Relaxed surfaces of Ni13Si3 (Im-3m)

Miller indices refer to the conventional cell with roughly a = 6.9 Å. A slab's termination, or an adsorbate's site, needn't be the most stable one. Unless it was free, the lattice is the bulk crystal's, which may come from another functional.

A (111) slab (78 Ni and 18 Si atoms, net moment 30.6 μB), relaxed in r2SCAN:
96
Lattice="9.8152 0 0 4.9076 8.5002 0 0 0 24.0135" pbc="T T F"
Ni 0 0 6.971
Si 4.908 0.01 7.03
Ni 3.687 2.129 7.014
Ni 6.128 2.129 7.014
Ni 8.591 2.152 7.033
Ni 11.04 2.152 7.033
Si 2.463 4.245 7.03
Ni 4.908 4.243 7.014
Si 7.353 4.245 7.03
Ni 9.815 4.243 7.02
Ni 6.159 6.364 7.033
Ni 8.582 6.379 7.02
Ni 11.048 6.379 7.02
Ni 13.472 6.364 7.033
Ni 7.383 8.485 7.033
Ni 12.247 8.485 7.033
Ni 1.229 0.709 8.993
Ni 3.668 0.699 9.019
Ni 6.147 0.699 9.019
Ni 8.586 0.709 8.993
Ni 2.439 2.827 9.019
Ni 4.908 2.833 8.98
Ni 7.376 2.827 9.019
Si 9.815 2.842 8.993
Ni 3.679 4.974 9.019
Ni 6.136 4.974 9.019
Ni 8.586 4.957 8.997
Ni 11.045 4.957 8.997
Ni 4.908 7.081 8.993
Si 7.369 7.079 8.993
Ni 9.815 7.087 8.997
Si 12.262 7.079 8.993
Si 2.445 1.411 11.01
Ni 4.908 1.417 11.014
Si 7.371 1.411 11.01
Ni 9.815 1.43 10.979
Ni 3.681 3.541 11.014
Ni 6.134 3.541 11.014
Ni 8.584 3.536 11.006
Ni 11.047 3.536 11.006
Si 4.908 5.677 11.01
Ni 7.354 5.666 11.006
Ni 9.815 5.667 11.022
Ni 12.277 5.666 11.006
Ni 6.146 7.785 10.979
Ni 8.586 7.799 11.006
Ni 11.045 7.799 11.006
Ni 13.485 7.785 10.979
Ni 0 0 12.991
Ni 2.461 0.001 13.007
Ni 7.354 0.001 13.007
Ni 1.232 2.131 13.007
Ni 3.681 2.125 13
Ni 6.134 2.125 13
Ni 8.584 2.131 13.007
Ni 4.908 4.25 13
Ni 9.815 4.237 13.034
Si 7.371 4.255 13.004
Si 12.26 4.255 13.004
Ni 3.678 6.368 13.007
Ni 6.137 6.368 13.007
Ni 8.577 6.382 13.034
Ni 11.053 6.382 13.034
Si 9.815 8.49 13.004
Ni 1.23 0.71 15.016
Ni 3.679 0.693 14.994
Ni 6.136 0.693 14.994
Ni 8.586 0.71 15.016
Ni 2.439 2.84 14.994
Ni 4.908 2.833 15.033
Ni 7.376 2.84 14.994
Si 9.815 2.825 15.021
Ni 3.668 4.968 14.994
Ni 6.147 4.968 14.994
Ni 8.586 4.957 15.02
Ni 11.044 4.957 15.02
Ni 4.908 7.08 15.016
Si 7.354 7.088 15.021
Ni 9.815 7.086 15.02
Si 12.276 7.088 15.021
Si 2.463 1.422 16.983
Ni 4.908 1.424 17
Si 7.353 1.422 16.983
Ni 9.815 1.424 16.993
Ni 3.687 3.538 17
Ni 6.128 3.538 17
Ni 8.591 3.515 16.98
Ni 11.04 3.515 16.98
Si 4.908 5.657 16.983
Ni 7.34 5.682 16.98
Ni 9.815 5.667 17.043
Ni 12.291 5.682 16.98
Ni 6.141 7.788 16.993
Ni 8.564 7.803 16.98
Ni 11.066 7.803 16.98
Ni 13.49 7.788 16.993

A (211) slab (52 Ni and 12 Si atoms, net moment 18.6 μB), relaxed in r2SCAN with the first 24 atoms held:
64
Lattice="6.0106 0 0 0 9.8152 0 0 0 24.6137" pbc="T T F"
Ni 4.007 1.232 10.523
Ni 4.015 3.676 10.535
Ni 4.015 6.139 10.535
Ni 4.007 8.583 10.523
Ni 0.008 0 11.234
Si 0 2.454 11.24
Ni 6.003 4.908 11.246
Si 0 7.361 11.24
Ni 1.996 1.232 11.946
Ni 1.996 8.583 11.946
Ni 2.004 3.676 11.957
Ni 2.004 6.139 11.957
Ni 4.007 0 12.657
Ni 4.007 2.464 12.657
Si 4.007 4.908 12.657
Ni 4.007 7.352 12.657
Ni 0.008 1.232 13.368
Ni 0 3.676 13.357
Ni 0 6.139 13.357
Ni 0.008 8.583 13.368
Ni 1.996 0 14.079
Si 2.004 2.454 14.074
Ni 2.011 4.908 14.068
Si 2.004 7.361 14.074
Ni 0.005 0 7.05
Ni 5.872 2.572 7.11
Ni 5.872 7.244 7.11
Si 0.18 4.908 7.18
Ni 1.962 1.236 7.736
Ni 2.039 3.671 7.722
Ni 2.039 6.144 7.722
Ni 1.962 8.579 7.736
Ni 4.1 4.908 8.236
Ni 3.951 0 8.357
Si 3.95 2.442 8.393
Si 3.95 7.374 8.393
Ni 5.973 1.233 9.117
Ni 5.973 8.583 9.117
Ni 6.009 3.665 9.181
Ni 6.009 6.15 9.181
Si 1.992 0 9.825
Ni 1.999 2.433 9.841
Ni 2.044 4.908 9.802
Ni 1.999 7.382 9.841
Ni 3.997 1.231 14.792
Ni 3.978 3.679 14.761
Ni 3.978 6.137 14.761
Ni 3.997 8.584 14.792
Ni 0.015 2.46 15.443
Ni 0.015 7.355 15.443
Si 0.018 0 15.463
Ni 0.021 4.908 15.518
Ni 1.982 1.249 16.221
Ni 2.016 3.658 16.241
Ni 2.016 6.157 16.241
Ni 1.982 8.566 16.221
Ni 3.917 0 16.892
Si 3.939 2.464 16.863
Ni 3.984 4.908 16.887
Si 3.939 7.352 16.863
Ni 5.847 1.236 17.442
Ni 5.847 8.579 17.442
Ni 5.887 3.64 17.502
Ni 5.887 6.175 17.502

A (110) slab (39 Ni and 9 Si atoms, net moment 14.4 μB), relaxed in r2SCAN with the first 16 atoms held:
48
Lattice="6.0106 0 0 -2.0035 5.6668 0 0 0 27.4905" pbc="T T F"
Ni 0 0 11.917
Si 4.007 1.417 11.907
Ni 2.004 2.833 11.898
Si 0 4.25 11.907
Ni 2.004 0.7 13.129
Ni -0.008 2.122 13.129
Ni 4.015 3.545 13.129
Ni 2.004 4.967 13.129
Si 0 0 14.361
Ni 4.015 1.411 14.361
Ni 2.004 2.833 14.361
Ni -0.008 4.256 14.361
Ni 2.004 0.7 15.593
Ni -0.008 2.122 15.593
Ni 4.015 3.545 15.593
Ni 2.004 4.967 15.593
Ni 0 0 7.003
Ni 2.004 2.833 7.049
Si 4.028 1.402 7.198
Si -0.021 4.265 7.198
Ni 2.017 0.714 8.148
Ni 0 2.14 8.148
Ni 4.007 3.527 8.148
Ni 1.99 4.953 8.148
Ni 0 0 9.401
Si 2.004 2.833 9.447
Ni 3.979 1.436 9.5
Ni 0.028 4.231 9.5
Ni 2.002 0.708 10.674
Ni 0.001 2.123 10.674
Ni 4.006 3.543 10.674
Ni 2.005 4.958 10.674
Ni 0 0 16.811
Si 4.007 1.417 16.808
Ni 2.004 2.833 16.845
Si 0 4.25 16.808
Ni 2.009 0.714 18.028
Ni 0.004 2.133 18.028
Ni 4.003 3.534 18.028
Ni 1.998 4.952 18.028
Ni 4.024 1.405 19.265
Si 2.004 2.833 19.325
Ni -0.017 4.262 19.265
Ni 0 0 19.373
Ni 2.004 0.743 20.389
Ni 0.032 2.137 20.389
Ni 3.975 3.529 20.389
Ni 2.003 4.924 20.389

A (100) slab (39 Ni and 9 Si atoms, net moment 12.3 μB), relaxed in r2SCAN with the first 16 atoms held:
48
Lattice="6.9404 0 0 0 6.9404 0 0 0 22.6624" pbc="T T F"
Ni 1.742 0 10.474
Ni 5.198 0 10.474
Ni 0 1.742 10.474
Ni 3.47 1.728 10.46
Ni 1.728 3.47 10.46
Ni 5.212 3.47 10.46
Ni 0 5.198 10.474
Ni 3.47 5.212 10.46
Si 0 0 12.202
Si 3.47 0 12.202
Ni 1.728 1.728 12.202
Ni 5.212 1.728 12.202
Si 0 3.47 12.202
Ni 3.47 3.47 12.202
Ni 1.728 5.212 12.202
Ni 5.212 5.212 12.202
Ni 1.78 0 7.081
Ni 5.161 0 7.081
Ni 0 1.78 7.081
Ni 3.47 1.754 7.095
Ni 1.754 3.47 7.095
Ni 5.187 3.47 7.095
Ni 0 5.161 7.081
Ni 3.47 5.187 7.095
Ni 0 0 8.665
Si 3.47 0 8.722
Ni 1.732 1.732 8.744
Ni 5.208 1.732 8.744
Si 0 3.47 8.722
Ni 1.732 5.208 8.744
Ni 5.208 5.208 8.744
Si 3.47 3.47 8.752
Ni 3.47 1.705 13.913
Ni 1.705 3.47 13.913
Ni 5.235 3.47 13.913
Ni 3.47 5.235 13.913
Ni 1.72 0 13.973
Ni 5.22 0 13.973
Ni 0 1.72 13.973
Ni 0 5.22 13.973
Si 3.47 3.47 15.476
Si 3.47 0 15.574
Si 0 3.47 15.574
Ni 0 0 15.701
Ni 1.816 1.816 15.701
Ni 5.125 1.816 15.701
Ni 1.816 5.125 15.701
Ni 5.125 5.125 15.701
